Relaxed structures from a DFT study of interstitial O in a stack of amorphous HfO2 and amorphous SiO2 between TiN(001) electrodes with 1.7 more O per nm²

They can include metastable forms and reference structures, such as a clean host or a free molecule. Learned potentials proposed many of the starting structures, and made any amorphous part.

A periodic cell (Hf35N65O123Si24Ti65), relaxed in r2SCAN:
312
Lattice="10.79 0 0 0 10.79 0 -0.2897 2.055 31.5144" pbc="T T T"
N 6.297 0.255 0.011
N 3.848 1.904 0.018
N 9.611 5.234 0.04
N 7.099 6.84 0.031
N 4.599 8.509 0.014
N 8.776 9.37 -0.002
Ti 4.224 10.583 0.033
Ti 5.874 2.293 0.121
N 7.962 2.701 0.066
Ti 3.397 3.976 0.097
Ti 0.914 5.649 0.092
Ti 5.027 6.451 0.097
Ti 2.557 8.095 0.09
Ti 10.454 1.056 2.034
N 1.72 1.473 2.021
N 10.034 3.135 2.039
N 0.059 9.782 2.021
Ti 6.32 0.221 2.105
N 8.379 0.645 2.053
Ti 3.763 1.868 2.092
N 5.884 2.297 2.084
Ti 8.015 2.711 2.078
Ti 1.28 3.498 2.078
N 3.383 3.959 2.078
Ti 5.501 4.385 2.113
N 7.535 4.784 2.064
Ti 9.572 5.206 2.076
N 0.884 5.621 2.065
Ti 2.961 6.031 2.076
N 5.048 6.455 2.078
Ti 7.151 6.877 2.083
N 9.191 7.288 2.051
Ti 0.425 7.723 2.091
N 2.542 8.117 2.062
Ti 4.654 8.54 2.106
N 6.715 8.943 2.051
Ti 8.78 9.367 2.071
Ti 2.116 10.227 2.073
N 4.22 10.601 2.062
Ti 8.363 0.646 4.238
N 10.435 1.059 4.165
Ti 1.714 1.468 4.228
N 3.785 1.881 4.2
Ti 5.876 2.293 4.186
N 7.947 2.713 4.196
Ti 10.01 3.127 4.225
N 1.294 3.542 4.181
Ti 3.367 3.965 4.183
N 5.457 4.375 4.197
Ti 7.533 4.782 4.228
N 9.597 5.206 4.187
Ti 0.893 5.628 4.164
N 2.96 6.036 4.197
Ti 5.031 6.45 4.179
N 7.119 6.863 4.204
Ti 9.187 7.279 4.227
N 0.469 7.701 4.174
Ti 2.546 8.103 4.184
N 4.633 8.526 4.197
Ti 6.715 8.948 4.183
N 8.775 9.356 4.178
Ti 0.05 9.773 4.176
N 2.129 10.19 4.189
Ti 4.21 10.602 4.17
N 6.29 11.01 4.202
N 8.346 0.635 6.331
Ti 10.424 1.033 6.282
N 1.699 1.465 6.292
Ti 3.779 1.881 6.327
N 5.856 2.291 6.302
Ti 7.92 2.718 6.322
N 9.994 3.124 6.321
Ti 1.263 3.548 6.296
N 3.357 3.957 6.283
Ti 5.446 4.379 6.282
N 7.517 4.786 6.334
Ti 9.586 5.213 6.283
N 0.875 5.625 6.303
Ti 2.973 6.033 6.336
N 5.04 6.452 6.294
Ti 7.107 6.862 6.34
N 9.182 7.275 6.342
Ti 0.452 7.7 6.264
N 2.552 8.11 6.28
Ti 4.656 8.536 6.286
Ti 8.758 9.341 6.279
N 0.052 9.765 6.313
Ti 2.136 10.176 6.298
N 4.204 10.593 6.335
Ti 6.277 10.988 6.294
N 6.708 8.937 6.356
Ti 1.634 1.459 8.338
Ti 3.308 4.001 8.321
N 5.415 4.374 8.329
Ti 2.555 8.081 8.345
N 4.678 8.538 8.35
Ti 8.339 0.615 8.414
N 10.41 1.044 8.402
N 3.754 1.901 8.431
Ti 5.846 2.31 8.374
Ti 9.983 3.155 8.371
N 1.232 3.561 8.441
Ti 7.506 4.736 8.435
N 9.596 5.192 8.371
Ti 0.836 5.665 8.395
Ti 5.061 6.451 8.376
N 0.465 7.703 8.365
N 8.781 9.345 8.364
Ti -0.002 9.716 8.418
N 2.125 10.141 8.447
N 6.268 10.998 8.416
N 7.902 2.701 8.53
N 2.967 6.027 8.479
N 7.122 6.858 8.523
Ti 9.232 7.256 8.454
Ti 4.268 10.525 8.47
Ti 6.736 9.003 8.571
O 1.698 1.409 10.304
O 2.818 8.048 10.308
O 5.734 2.415 10.412
O 0.107 9.881 10.37
O 9.918 2.958 10.484
O 7.47 4.719 10.458
O 0.955 5.886 10.532
O 5.09 6.404 10.472
O 9.141 7.063 10.52
O 3.954 10.721 10.494
O 8.396 11.471 10.459
Hf 3.741 2.01 10.609
O 2.895 3.949 10.601
O 7.041 8.873 10.594
Hf 3.135 6.096 10.737
Hf 7.09 6.758 10.762
Hf 2.097 9.846 10.871
Hf 7.654 2.704 10.973
Hf 10.573 0.976 11.192
Hf 0.747 3.913 11.204
Hf 10.467 7.122 12.012
Hf 7.8 10.175 12.072
O 1.371 8.197 12.244
O 6.754 1.264 12.542
O 0.733 2.391 12.461
O 1.318 10.803 12.464
O 3.489 1.689 12.551
O 10.582 5.085 12.64
O 9.281 0.958 12.699
O 2.885 5.782 12.734
O 9.291 8.824 12.728
O 8.009 3.497 12.838
O 7.078 6.693 12.84
O 6.019 9.645 13.017
O 5.162 4.309 13.225
Hf 4.954 11.438 13.526
Hf 6.877 4.844 13.866
Hf 2.3 7.463 13.853
Hf 1.823 1.333 13.989
O -0.119 7.123 14.145
O 4.18 7.961 14.083
Hf 8.126 1.792 14.16
O 1.631 3.515 14.296
Hf 3.46 4.31 14.3
Hf 6.174 8.015 14.262
O 8.191 10.396 14.445
O 3.357 10.511 14.377
Hf 0.067 4.765 14.674
Hf 9.859 9.071 14.742
O 3.958 2.264 14.792
O 0.166 10.87 14.849
O 9.77 3.029 15.01
O 2.04 5.848 15.114
O 6.121 11.7 15.131
O 5.998 6.195 15.212
O 6.864 3.292 15.252
O 8.103 8.114 15.501
O 1.838 8.562 15.521
O 8.628 5.269 15.562
O 5.673 9.178 15.891
Hf 3.673 9.396 16.093
O 8.389 1.498 16.243
O 1.556 1.835 16.214
O 4.176 4.313 16.179
Hf 5.159 2.308 16.441
Hf 7.29 10.395 16.39
Hf 10.46 1.133 16.546
O 0.191 5.328 16.739
O 3.668 7.256 16.714
Hf 8.354 3.568 16.777
O 10.458 7.919 16.756
Hf 1.593 6.932 16.897
O 9.36 10.128 16.93
Hf 5.109 5.858 17.004
Hf 8.747 6.779 16.958
O 3.727 11.186 16.969
O 6.396 3.924 17.618
O 10.056 2.832 17.684
O 6.844 6.841 17.742
O 6.357 11.74 17.68
Hf 2.406 1.553 18.044
O 0.683 11.063 18.129
O 7.141 9.411 18.246
O 4.233 2.623 18.29
O 8.849 5.022 18.296
O 1.627 8.534 18.311
Hf 10.452 9.244 18.449
Hf 0.228 4.344 18.595
O 1.743 5.848 18.701
O 4.272 9.102 18.789
O 4.612 6.305 18.902
O 1.652 3.136 19.036
O 9.259 7.517 19.047
Hf 5.886 8.026 19.157
Hf 5.987 3.11 19.42
O 7.717 2.16 19.462
Hf 7.178 11.056 19.472
Hf 2.638 9.161 19.919
O 9.145 10.356 19.947
O 2.8 11.328 19.934
Hf 3.069 5.722 20.197
Hf 8.573 5.964 20.173
O 5.433 12.03 20.223
O 0.55 9.298 20.475
O 7.188 4.401 20.625
O 10.308 4.817 20.578
O 4.737 4.52 20.707
O 6.464 6.75 20.697
O 6.448 9.415 20.711
O 3.139 7.54 20.877
Si 4.011 11.727 20.926
Si 10.095 10.022 21.238
Si 6.027 5.311 21.342
O 1.86 5.077 21.653
O 4.215 10.269 21.674
O 3.786 2.16 21.956
Si 0.405 4.532 21.998
O -0.165 11.308 22.017
O 8.551 6.236 22.101
Si 5.764 9.846 22.098
O 0.441 2.954 22.309
O 9.322 9.056 22.291
O 6.592 11.171 22.548
O 5.877 5.272 22.936
Si 0.499 1.547 23.053
O 10.484 5.166 23.314
O 5.7 8.769 23.284
O 2.029 11.898 23.39
Si 3.413 1.912 23.536
O 6.613 2.831 23.549
Si 9.041 5.871 23.579
O 0.69 8.514 23.603
Si 9.859 8.65 23.779
Si 6.269 12.077 23.87
Si 6.489 4.349 24.134
O 3.224 9.231 24.054
O 4.67 11.88 24.156
O 9.228 7.283 24.344
O 7.977 4.942 24.4
O 3.244 3.223 24.456
Si 4.645 8.584 24.494
O 10.538 12.232 24.479
Si 1.788 8.912 24.726
O 4.356 7.024 24.804
O 9.562 9.821 24.844
O 7.121 11.47 25.055
O 5.457 4.299 25.393
O 1.258 10.219 25.497
Si -0.207 10.924 25.459
Si 3.9 3.943 25.768
O 1.971 7.669 25.753
O 5.154 9.204 25.899
Si 3.304 6.799 26.042
O 2.994 5.245 26.068
Si 7.146 11.569 26.672
O 10.222 11.348 26.94
O 7.852 2.197 26.955
O 3.768 3.136 27.152
O 7.843 10.192 27.151
O 5.604 11.729 27.17
O 3.993 7.373 27.403
Si 4.896 8.728 27.451
O 8.161 4.795 27.555
O 8.614 7.481 27.586
O 1.673 12.458 27.601
O 10.152 3.021 27.822
Si 8.549 3.262 27.959
Si 0.095 12.376 28.005
Si 7.872 8.868 28.101
O 6.283 8.479 28.197
Si 2.803 2.563 28.335
O 4.12 9.9 28.279
Si 8.474 6.105 28.493
Si 4.959 11.283 28.586
O 3.887 12.397 29.187
O 8.037 2.903 29.445
O 2.041 3.519 29.368
O 9.734 5.621 29.411
O 7.27 6.465 29.52
O 8.645 9.262 29.455
O -0.12 11.796 29.472
O 6.194 11.054 29.556
Ti 1.524 3.546 31.224
Ti 9.805 5.229 31.231
Ti 8.063 2.733 31.257
Ti 7.203 6.81 31.323
Ti 8.88 9.319 31.262
Ti -0.214 11.815 31.307
N 2.681 8.094 31.441
Ti 6.429 11.024 31.408
N 10.189 3.155 31.466
N 1.047 5.603 31.46
N 5.158 6.43 31.489
N 0.19 9.736 31.486
N 1.875 12.237 31.506

A periodic cell (Hf35N65O123Si24Ti65), relaxed in r2SCAN:
312
Lattice="10.79 0 0 0 10.79 0 -0.2897 2.055 31.5144" pbc="T T T"
N 8.042 2.664 0.041
N 9.687 5.2 0.021
N 7.176 6.802 0.012
Ti 4.295 10.547 0.008
Ti 5.952 2.249 0.095
Ti 3.476 3.935 0.07
Ti 0.99 5.611 0.071
Ti 5.105 6.417 0.074
Ti 2.634 8.059 0.074
N 8.461 0.604 2.027
Ti 10.533 1.017 2.014
N 1.799 1.434 2.002
N 10.115 3.098 2.015
N 3.464 3.92 2.048
N 7.618 4.748 2.044
Ti 9.654 5.169 2.049
N 0.964 5.581 2.043
N 9.271 7.248 2.039
N 2.622 8.077 2.043
N 6.796 8.902 2.031
Ti 8.863 9.328 2.05
N 0.139 9.742 2.009
N 4.298 10.563 2.05
Ti 6.403 0.179 2.079
Ti 3.848 1.826 2.064
N 5.965 2.26 2.052
Ti 8.095 2.676 2.062
Ti 1.356 3.464 2.059
Ti 5.581 4.348 2.089
Ti 3.042 5.991 2.059
N 5.13 6.417 2.054
Ti 7.239 6.837 2.064
Ti 0.504 7.677 2.073
Ti 4.73 8.505 2.081
Ti 2.194 10.186 2.054
N 10.521 1.015 4.144
Ti 5.959 2.252 4.146
Ti 0.976 5.584 4.14
Ti 8.451 0.602 4.202
Ti 1.802 1.424 4.2
N 3.871 1.844 4.172
N 8.034 2.673 4.163
Ti 10.095 3.085 4.204
N 1.382 3.5 4.151
Ti 3.459 3.925 4.151
N 5.543 4.337 4.167
Ti 7.625 4.75 4.215
N 9.686 5.166 4.177
N 3.047 5.998 4.169
Ti 5.115 6.415 4.157
N 7.206 6.824 4.185
Ti 9.279 7.24 4.23
N 0.555 7.662 4.168
Ti 2.624 8.067 4.158
N 4.716 8.484 4.171
Ti 6.805 8.907 4.163
N 8.863 9.315 4.16
Ti 0.135 9.733 4.155
N 2.211 10.15 4.176
Ti 4.293 10.559 4.17
N 6.379 10.97 4.164
Ti 1.363 3.484 6.25
Ti 5.548 4.349 6.243
Ti 6.373 10.948 6.245
N 8.44 0.593 6.301
Ti 10.521 0.987 6.26
N 1.791 1.418 6.29
Ti 3.859 1.855 6.298
N 5.945 2.255 6.261
Ti 8.01 2.68 6.264
N 10.089 3.076 6.29
N 3.453 3.924 6.252
N 7.617 4.751 6.314
Ti 9.697 5.168 6.302
N 0.971 5.579 6.277
Ti 3.051 5.992 6.295
N 5.128 6.412 6.274
Ti 7.199 6.826 6.323
N 9.28 7.234 6.332
Ti 0.547 7.67 6.261
N 2.636 8.07 6.272
Ti 4.734 8.476 6.253
N 6.801 8.898 6.323
Ti 8.877 9.303 6.272
N 0.142 9.724 6.328
Ti 2.204 10.134 6.296
N 4.29 10.554 6.272
Ti 5.946 2.27 8.338
Ti 10.081 3.038 8.336
N 1.354 3.485 8.334
Ti 3.449 3.955 8.326
N 5.533 4.343 8.293
N 0.563 7.662 8.336
N 4.755 8.509 8.312
Ti 4.352 10.503 8.258
N 6.331 10.959 8.334
Ti 8.415 0.567 8.405
N 10.498 0.98 8.373
Ti 1.723 1.436 8.354
N 3.857 1.834 8.431
N 7.97 2.67 8.402
Ti 7.582 4.712 8.376
Ti 0.989 5.567 8.372
N 3.054 5.998 8.445
Ti 5.115 6.422 8.369
Ti 9.334 7.255 8.401
Ti 2.632 8.062 8.375
N 8.872 9.309 8.377
N 9.72 5.135 8.471
N 7.202 6.826 8.508
Ti 6.812 8.956 8.477
Ti 0.095 9.713 8.524
N 2.247 10.12 8.559
O 5.846 2.391 10.319
O 9.767 2.931 10.344
O 2.864 8.042 10.285
O 8.146 11.456 10.34
O 1.809 1.332 10.398
O 3.365 4.003 10.372
O 1.009 5.744 10.413
O 7.79 4.764 10.49
O 5.114 6.385 10.452
O 9.263 7.008 10.544
O 7.054 8.856 10.546
Hf 3.854 2.055 10.628
O 0.199 9.609 10.559
Hf 7.063 6.815 10.746
Hf 3.098 5.976 10.768
Hf 9.998 4.945 10.921
Hf 2.233 9.888 10.938
Hf 7.723 2.59 11.032
O 4.022 10.85 11.338
Hf 0.21 1.724 11.702
Hf 7.71 10.301 11.947
Hf 10.494 7.95 11.963
O 0.294 3.615 12.258
O 1.707 8.477 12.332
O 9.251 1.227 12.524
O 6.756 1.349 12.55
O 3.963 2.353 12.587
O 10.174 5.867 12.723
O 9.127 9.129 12.724
O 8.139 3.618 12.818
O 2.8 5.659 12.774
O 7.08 6.831 12.805
O 1.402 11.455 12.876
O 6.067 9.696 13.023
O 5.361 4.539 13.102
Hf 4.842 11.403 13.385
Hf 3.63 3.953 13.868
Hf 7.047 5.023 13.862
Hf 2.224 7.393 13.927
O 0.049 7.879 13.978
Hf 0.168 4.432 14.129
O 4.131 7.867 14.07
Hf 8.06 1.88 14.197
O 1.723 3.167 14.213
Hf 6.072 8.052 14.244
O 3.43 10.389 14.386
O 8.3 10.647 14.55
Hf 1.998 1.099 14.82
O 3.905 2.031 14.911
Hf 9.79 9.245 14.912
O 9.72 3.078 15.029
O 6.114 11.73 15.039
O 1.423 5.822 15.054
O 6.843 3.372 15.172
O 6.023 6.263 15.211
O 0.199 10.897 15.259
O 8.016 8.274 15.543
O 8.468 5.392 15.584
O 1.852 8.522 15.6
O 4.228 4.266 15.815
O 5.586 9.201 15.883
Hf 5.269 2.381 16.346
Hf 3.603 9.259 16.251
O 8.234 1.668 16.36
Hf 7.167 10.426 16.366
O 1.3 2.17 16.524
O 3.487 7.03 16.616
O 10.321 8.128 16.727
Hf 10.252 1.253 16.808
Hf 8.311 3.731 16.78
O 2.978 11.047 16.827
Hf 5.015 5.772 16.872
Hf 1.36 6.909 16.888
Hf 8.681 6.849 17
O 10.568 5.625 17.082
O 9.13 10.289 17.18
O 6.306 3.916 17.569
O 6.704 6.854 17.719
O 6.131 11.693 17.651
O 9.902 2.972 17.834
Hf 2.292 1.696 18.203
O 4.152 2.601 18.16
O 6.948 9.385 18.241
O 1.439 8.492 18.349
O 0.503 11.159 18.328
O 8.587 5.064 18.413
O 4.089 9.078 18.519
Hf 10.316 9.313 18.538
Hf 0.082 4.454 18.738
O 1.715 5.809 18.66
O 4.512 6.215 18.809
O 9.157 7.561 19.088
Hf 5.694 7.953 19.095
O 1.537 3.234 19.236
O 7.604 2.094 19.41
Hf 5.926 3.079 19.386
Hf 7.056 10.983 19.46
Hf 2.524 9.18 19.84
O 2.745 11.333 19.965
O 9.007 10.334 20.056
Hf 2.999 5.706 20.155
Hf 8.406 6.026 20.214
O 5.334 12.024 20.216
O 0.486 9.355 20.543
O 7.079 4.343 20.657
O 4.62 4.47 20.68
O 10.17 4.894 20.666
O 6.317 6.695 20.671
O 3.19 7.585 20.732
O 6.273 9.363 20.676
Si 3.945 11.717 20.978
Si 5.904 5.249 21.339
Si 10.015 10.055 21.313
O 1.751 5.196 21.659
O 4.122 10.258 21.712
O 3.743 2.159 21.997
Si 0.322 4.606 22.05
Si 5.665 9.796 22.098
O 10.506 11.377 22.061
O 8.383 6.266 22.157
O 0.397 3.026 22.38
O 9.284 9.057 22.361
O 6.503 11.121 22.541
O 5.752 5.216 22.933
Si 0.433 1.595 23.087
O 5.635 8.711 23.277
O 10.382 5.231 23.357
O 1.961 11.9 23.383
O 6.549 2.794 23.548
Si 3.352 1.895 23.57
Si 8.919 5.896 23.614
O 0.631 8.435 23.682
Si 9.805 8.631 23.844
Si 6.207 12.038 23.866
Si 6.408 4.314 24.125
O 3.178 9.169 24.066
O 4.609 11.855 24.183
O 7.877 4.93 24.415
O 9.105 7.297 24.403
O 3.173 3.2 24.495
Si 4.602 8.529 24.505
O 10.513 12.254 24.534
O 4.311 6.973 24.836
Si 1.752 8.871 24.767
O 9.544 9.829 24.884
O 7.087 11.435 25.034
O 5.402 4.27 25.4
O 1.251 10.214 25.49
Si -0.211 10.923 25.481
Si 3.856 3.92 25.793
O 1.957 7.662 25.832
O 5.132 9.157 25.9
O 2.951 5.215 26.126
Si 3.279 6.767 26.094
Si 7.154 11.536 26.651
O 7.881 2.157 26.929
O 10.241 11.304 26.979
O 7.851 10.157 27.126
O 3.788 3.101 27.17
O 5.619 11.699 27.167
O 4.006 7.331 27.439
O 8.206 4.757 27.536
Si 4.915 8.684 27.459
O 8.653 7.448 27.561
O 1.711 12.408 27.603
O 10.192 2.986 27.802
Si 8.587 3.22 27.932
Si 0.134 12.345 28.012
Si 7.903 8.832 28.075
O 6.316 8.432 28.178
Si 2.833 2.515 28.347
O 4.159 9.861 28.301
Si 8.526 6.069 28.468
Si 5 11.244 28.589
O 3.929 12.357 29.197
O 8.089 2.86 29.423
O 2.068 3.475 29.368
O 9.793 5.591 29.382
O 8.691 9.229 29.423
O 7.328 6.429 29.502
O 6.254 11.019 29.538
O -0.066 11.775 29.481
Ti 8.145 2.701 31.236
Ti 1.59 3.512 31.229
Ti 9.878 5.192 31.199
Ti 8.954 9.283 31.226
Ti 7.276 6.771 31.305
Ti -0.141 11.77 31.31
N 10.258 3.122 31.449
N 1.121 5.569 31.435
N 2.759 8.056 31.425
Ti 6.505 10.989 31.389
N 6.082 2.27 31.504
N 3.635 3.919 31.502
N 5.235 6.393 31.47
N 0.263 9.697 31.461
N 4.386 10.525 31.509
N 8.561 11.382 31.496
N 1.951 12.195 31.496

A periodic cell (Hf35N65O123Si24Ti65), relaxed in r2SCAN:
312
Lattice="10.79 0 0 0 10.79 0 -0.2897 2.055 31.5144" pbc="T T T"
N 6.35 0.259 0.03
N 3.897 1.907 0.035
N 7.15 6.844 0.047
N 4.648 8.512 0.031
N 8.823 9.373 0.009
Ti 5.926 2.297 0.141
N 8.014 2.707 0.08
Ti 3.448 3.976 0.116
N 9.659 5.24 0.054
Ti 0.964 5.654 0.108
Ti 5.077 6.452 0.115
Ti 2.611 8.1 0.104
Ti 4.27 10.593 0.051
Ti 10.503 1.058 2.044
N 1.771 1.474 2.045
N 0.109 9.784 2.033
Ti 6.376 0.225 2.125
N 8.434 0.646 2.074
Ti 3.819 1.871 2.108
N 5.938 2.298 2.107
Ti 8.07 2.711 2.097
N 10.086 3.135 2.061
Ti 1.33 3.497 2.101
N 3.436 3.96 2.095
Ti 5.556 4.384 2.134
N 7.589 4.785 2.084
Ti 9.624 5.208 2.095
N 0.936 5.623 2.078
Ti 3.017 6.034 2.093
N 5.103 6.456 2.097
Ti 7.204 6.879 2.1
N 9.242 7.29 2.069
Ti 0.473 7.723 2.107
N 2.594 8.12 2.073
Ti 4.709 8.542 2.124
N 6.768 8.945 2.067
Ti 8.834 9.369 2.086
Ti 2.164 10.23 2.088
N 4.273 10.604 2.077
N 10.492 1.058 4.197
Ti 1.771 1.468 4.25
N 3.843 1.881 4.225
Ti 5.934 2.289 4.208
N 8.005 2.709 4.224
N 1.352 3.542 4.2
Ti 3.427 3.96 4.199
N 5.515 4.372 4.22
N 9.655 5.203 4.207
Ti 0.946 5.628 4.172
N 3.016 6.036 4.212
Ti 5.091 6.449 4.198
N 7.177 6.861 4.225
Ti 9.243 7.276 4.25
N 0.524 7.7 4.189
Ti 2.6 8.104 4.197
N 4.689 8.526 4.213
Ti 6.772 8.945 4.205
N 8.833 9.354 4.201
Ti 0.105 9.773 4.189
N 2.184 10.191 4.197
Ti 4.265 10.605 4.179
N 6.347 11.006 4.223
Ti 8.422 0.645 4.271
Ti 10.069 3.123 4.255
Ti 7.593 4.779 4.252
Ti 10.491 1.028 6.334
N 1.763 1.468 6.336
N 5.922 2.282 6.329
Ti 1.328 3.544 6.304
N 3.425 3.952 6.303
Ti 5.512 4.374 6.304
Ti 9.651 5.204 6.304
N 0.936 5.621 6.317
Ti 3.037 6.022 6.346
N 5.1 6.448 6.306
Ti 0.515 7.699 6.278
N 2.608 8.109 6.292
Ti 4.706 8.529 6.3
Ti 8.823 9.333 6.311
N 0.113 9.762 6.34
Ti 2.189 10.186 6.299
Ti 6.341 10.978 6.316
N 8.412 0.625 6.35
Ti 3.843 1.883 6.368
Ti 7.986 2.707 6.361
N 10.06 3.117 6.365
N 7.582 4.778 6.356
Ti 7.165 6.856 6.368
N 9.244 7.267 6.37
N 6.767 8.929 6.38
N 4.262 10.593 6.351
Ti 3.405 3.973 8.35
Ti 8.406 0.584 8.414
Ti 1.727 1.494 8.386
Ti 5.898 2.287 8.413
Ti 10.072 3.164 8.418
N 1.323 3.569 8.399
N 5.487 4.364 8.353
Ti 7.578 4.721 8.45
N 9.663 5.182 8.398
Ti 0.888 5.628 8.427
Ti 5.134 6.461 8.379
N 0.527 7.685 8.382
Ti 2.584 8.117 8.361
N 4.715 8.533 8.384
N 8.861 9.33 8.389
N 2.175 10.169 8.358
N 6.318 10.98 8.43
N 10.498 1.034 8.519
N 3.817 1.89 8.511
N 3.033 6.027 8.452
Ti 9.302 7.255 8.49
Ti 0.12 9.701 8.467
Ti 4.281 10.514 8.492
N 7.982 2.683 8.581
N 7.191 6.842 8.552
Ti 6.779 8.989 8.598
O 2.678 7.993 10.33
O 0.334 9.828 10.425
O 8.458 11.402 10.416
O 1.641 1.86 10.531
O 5.83 2.369 10.465
O 7.541 4.681 10.477
O 1.029 5.658 10.478
O 5.149 6.437 10.487
O 3.846 10.682 10.453
O 3.133 3.943 10.585
Hf 3.199 6.069 10.635
O 9.197 7.048 10.6
O 7.09 8.841 10.578
Hf 3.849 1.969 10.718
O 10.054 2.969 10.654
Hf 7.143 6.701 10.786
Hf 7.769 2.665 10.942
Hf 10.611 0.892 11.02
Hf 1.004 3.867 11.351
Hf 2.267 9.661 11.353
Hf 7.878 10.13 12.048
Hf 10.295 7.023 12.265
O 1.178 8.041 12.475
O 1.21 11.088 12.502
O 6.729 0.981 12.574
O 9.321 1.023 12.583
O 3.677 1.32 12.611
O 2.812 5.762 12.589
O 10.544 4.996 12.677
O 9.307 8.818 12.833
O 3.574 9.07 12.815
O 7.916 3.414 12.87
O 7.147 6.483 12.888
O 6.239 9.279 13.029
O 5.08 4.215 13.191
O 1.645 3.278 13.323
Hf 4.878 10.781 13.466
Hf 2.671 7.484 13.752
Hf 6.783 4.659 13.933
Hf 8.139 1.727 14.114
Hf 3.348 4.332 14.137
Hf 1.92 1.226 14.208
O 4.532 6.829 14.321
Hf 6.259 7.77 14.311
O 10.041 6.885 14.388
O 8.258 10.461 14.448
O 10.022 2.639 14.723
Hf 10.646 4.588 14.668
O 3.245 10.585 14.764
O 3.579 2.395 14.861
O 1.857 5.702 14.927
Hf 9.828 9.051 14.853
O 0.285 10.734 14.981
O 5.867 11.559 15.054
O 1.794 8.433 15.345
O 6.71 3.149 15.355
O 8.726 4.772 15.548
O 6.665 6.078 15.535
O 7.931 8.286 15.568
O 5.379 9.082 15.791
O 4.236 4.433 15.992
O 8.32 1.482 16.214
O 1.432 2.07 16.202
Hf 4.926 2.287 16.329
Hf 7.113 10.357 16.26
Hf 10.375 1.178 16.464
Hf 3.448 9.418 16.476
Hf 8.541 6.547 16.598
O 0.188 5.203 16.663
Hf 1.442 6.86 16.701
O 3.472 7.225 16.702
O 10.281 7.803 16.792
Hf 5.066 5.97 16.888
O 9.292 10.131 16.874
Hf 8.014 3.318 17.147
O 3.56 11.333 17.135
O 6.233 11.804 17.526
O 9.946 2.863 17.669
O 6.19 4.184 17.666
O 6.87 6.927 17.868
Hf 2.206 1.722 18.088
O 1.602 8.742 18.051
O 0.594 11.188 18.104
O 4.07 2.807 18.226
O 8.781 5.144 18.232
O 6.997 9.542 18.183
Hf 10.321 9.233 18.374
Hf 0.079 4.436 18.557
O 1.538 6.021 18.64
O 4.176 9.184 18.591
O 4.538 6.375 18.801
O 7.549 2.428 19.063
O 1.549 3.313 19.117
Hf 5.804 8.1 19.13
O 9.244 7.735 19.29
Hf 7.097 11.21 19.321
Hf 5.688 3.334 19.385
Hf 2.505 9.327 19.76
O 9.051 10.581 19.875
O 2.756 11.457 19.939
O 5.396 1.383 20.14
Hf 2.914 5.886 20.082
Hf 8.437 6.133 20.096
O 0.485 9.458 20.352
O 10.155 4.923 20.531
O 7.004 4.524 20.569
O 6.402 9.574 20.614
O 4.558 4.687 20.698
O 6.27 6.903 20.739
O 3.04 7.726 20.707
Si 3.997 11.829 20.907
Si 10.032 10.196 21.133
Si 5.886 5.435 21.341
O 1.727 5.283 21.564
O 4.218 10.383 21.637
O 3.83 2.275 21.933
Si 0.295 4.68 21.925
O -0.177 11.458 21.924
O 8.393 6.335 22.041
Si 5.768 9.959 22.044
O 9.302 9.219 22.206
O 0.412 3.107 22.269
O 6.582 11.286 22.515
O 5.763 5.314 22.93
Si 0.487 1.683 22.98
O 10.376 5.306 23.242
O 5.701 8.868 23.221
O 2.022 12.024 23.294
Si 3.413 2.013 23.507
Si 8.938 6.015 23.506
O 0.667 8.603 23.526
O 6.619 2.916 23.571
Si 9.837 8.785 23.688
Si 6.263 12.159 23.863
O 3.222 9.299 23.975
Si 6.444 4.44 24.127
O 4.658 11.967 24.137
O 9.151 7.441 24.24
O 3.23 3.305 24.448
O 7.904 5.097 24.375
Si 4.645 8.666 24.433
O 10.553 12.345 24.42
Si 1.78 8.991 24.642
O 4.351 7.105 24.749
O 9.569 9.949 24.768
O 7.111 11.523 25.038
O 5.436 4.377 25.403
O 1.276 10.316 25.401
Si -0.184 11.03 25.392
O 1.961 7.751 25.675
Si 3.88 4.021 25.768
O 5.148 9.282 25.845
O 2.979 5.33 26.046
Si 3.292 6.884 25.984
Si 7.183 11.608 26.657
O 7.91 2.227 26.942
O 10.268 11.414 26.891
O 3.758 3.207 27.148
O 7.881 10.227 27.133
O 5.653 11.786 27.181
O 3.98 7.457 27.344
Si 4.91 8.792 27.398
O 8.198 4.817 27.569
O 8.647 7.505 27.586
O 1.715 12.475 27.622
O 10.196 3.048 27.848
Si 8.591 3.284 27.966
Si 0.132 12.396 28.006
O 6.302 8.504 28.127
Si 7.894 8.894 28.081
Si 2.834 2.599 28.347
O 4.154 9.957 28.254
Si 8.51 6.132 28.501
Si 5.003 11.325 28.588
O 3.94 12.448 29.188
O 8.072 2.91 29.449
O 2.071 3.544 29.388
O 9.77 5.644 29.421
O 7.307 6.496 29.53
O 8.652 9.279 29.451
O -0.095 11.791 29.464
O 6.225 11.065 29.567
Ti 1.57 3.552 31.245
Ti 9.852 5.242 31.237
Ti 8.112 2.738 31.262
Ti 7.252 6.815 31.34
Ti 8.918 9.322 31.257
Ti -0.163 11.811 31.307
Ti 6.475 11.03 31.419
N 10.236 3.159 31.483
N 1.094 5.609 31.477
N 5.208 6.433 31.509
N 2.731 8.097 31.457
N 0.238 9.741 31.495
N 1.923 12.24 31.51
